Relaxed surfaces of Hg4O4H5F5 (P21)

Miller indices refer to the conventional cell with roughly a = 6.9 Å, b = 5.0 Å, c = 12.5 Å, beta = 88.7°. A slab's termination, or an adsorbate's site, needn't be the most stable one. Unless it was free, the lattice is the bulk crystal's, which may come from another functional.

A (001) slab (10 F, 10 H, 8 Hg and 8 O atoms), relaxed in r2SCAN+rVV10 with the first 15 atoms held:
36
Lattice="5.0604 0 0 0 6.8833 0 0 0 25.0687" pbc="T T F"
H 3.995 0.208 10.569
O 0.277 2.942 10.937
H 4.414 2.944 11.354
F 4.366 6.268 11.514
Hg 1.221 4.652 11.643
Hg 1.24 1.272 11.686
H 3.023 6.361 12.03
F 3.086 2.985 12.132
O 2.083 6.4 12.389
O 4.889 1.113 14.001
F 0.509 4.493 14.025
H 0.715 1.109 14.492
Hg 3.807 2.835 14.544
H 1.864 4.552 14.625
Hg 3.847 6.266 14.562
O 4.65 0.855 7.06
H 0.582 0.88 7.188
F 1.973 0.819 7.742
F 0.702 4.241 7.716
Hg 3.913 2.575 7.929
Hg 3.988 5.963 7.904
H 2.008 4.291 8.226
O 2.989 4.288 8.592
H 1.545 0.223 8.757
F 1.082 6.569 9.529
F 3.575 0.887 9.938
F 2.073 1.104 15.075
O 2.752 4.56 15.111
O 0.282 2.922 16.935
F 4.566 6.386 16.915
Hg 1.341 1.196 17.414
H 4.385 2.923 17.379
Hg 1.352 4.621 17.386
H 3.234 6.35 17.591
F 3.104 2.887 17.797
O 2.306 6.337 18

A (001) slab (10 F, 10 H, 8 Hg and 8 O atoms), relaxed in r2SCAN+rVV10 with the first 14 atoms held:
36
Lattice="5.0604 0 0 0 6.8833 0 0 0 24.9087" pbc="T T F"
Hg 3.751 2.71 10.54
Hg 3.77 6.09 10.498
F 1.836 1.093 10.669
H 1.883 4.418 10.829
O 2.808 4.42 11.246
H 1.465 0.271 11.615
F 1.054 6.478 12.253
F 3.584 0.884 12.656
H 3.995 0.208 13.294
O 0.277 2.942 13.663
H 4.414 2.944 14.079
F 4.366 6.268 14.239
Hg 1.24 1.272 14.411
Hg 1.221 4.652 14.368
O 0.294 2.704 7.093
F 4.56 6.126 7.262
H 4.422 2.713 7.498
Hg 1.284 1.003 7.648
Hg 1.241 4.455 7.715
H 3.291 6.175 7.675
F 3.088 2.841 8.139
O 2.329 6.194 8.124
O 4.616 0.96 9.81
F 0.555 4.369 10.093
H 0.49 1 10.181
H 3.02 6.362 14.728
F 3.086 2.993 14.815
O 2.085 6.402 15.098
O 4.86 1.168 16.784
F 0.558 4.521 16.77
H 0.76 1.187 17.233
Hg 3.771 2.907 17.194
Hg 3.814 6.359 17.261
H 1.892 4.649 17.411
F 2.03 1.236 17.647
O 2.824 4.658 17.815

A (001) slab (20 F, 20 H, 16 Hg and 16 O atoms), relaxed in r2SCAN+rVV10 with the first 41 atoms held:
72
Lattice="5.0604 0 0 0 6.8833 0 0 0 37.6094" pbc="T T F"
Hg 1.221 4.652 11.643
Hg 1.24 1.272 11.686
H 3.023 6.361 12.03
F 3.086 2.985 12.132
O 2.083 6.4 12.389
O 4.889 1.113 14.001
F 0.509 4.493 14.025
H 0.715 1.109 14.492
Hg 3.807 2.835 14.544
H 1.864 4.552 14.625
Hg 3.847 6.266 14.562
F 2.07 1.11 15.104
O 2.752 4.561 15.114
O 0.222 2.96 16.886
F 4.601 6.411 16.895
Hg 1.317 1.256 17.437
H 4.394 2.97 17.375
Hg 1.277 4.686 17.455
H 3.245 6.413 17.507
F 3.039 3.029 17.974
O 2.359 6.408 17.999
O 4.613 1.121 19.611
F 0.556 4.537 19.867
H 0.492 1.16 19.97
Hg 3.77 6.25 20.314
Hg 3.751 2.87 20.356
F 1.836 1.253 20.485
H 1.883 4.577 20.645
O 2.808 4.58 21.062
H 1.465 0.43 21.43
F 1.054 6.638 22.069
F 3.584 1.043 22.471
H 3.995 0.367 23.11
O 0.277 3.101 23.478
H 4.414 3.104 23.895
F 4.366 6.428 24.055
Hg 1.24 1.431 24.226
Hg 1.221 4.811 24.184
H 3.023 6.521 24.57
F 3.086 3.144 24.673
O 2.083 6.56 24.929
O 4.643 0.891 7.105
H 0.576 0.917 7.22
F 1.974 0.869 7.763
F 0.702 4.277 7.766
Hg 3.917 2.612 7.982
Hg 3.988 6 7.957
H 2.009 4.328 8.277
O 2.988 4.325 8.647
H 1.552 0.269 8.766
F 1.09 6.606 9.539
F 3.56 0.933 9.988
H 3.986 0.237 10.611
O 0.271 2.946 10.946
H 4.408 2.951 11.367
F 4.364 6.271 11.49
O 4.889 1.301 26.545
F 0.506 4.672 26.572
H 0.723 1.298 27.022
Hg 3.802 3.013 27.092
H 1.865 4.738 27.133
Hg 3.861 6.452 27.122
F 2.074 1.279 27.609
O 2.749 4.744 27.633
O 0.292 3.078 29.467
F 4.573 6.543 29.469
H 4.396 3.081 29.909
Hg 1.361 4.78 29.914
Hg 1.349 1.355 29.952
H 3.24 6.51 30.141
F 3.112 3.048 30.321
O 2.308 6.496 30.542
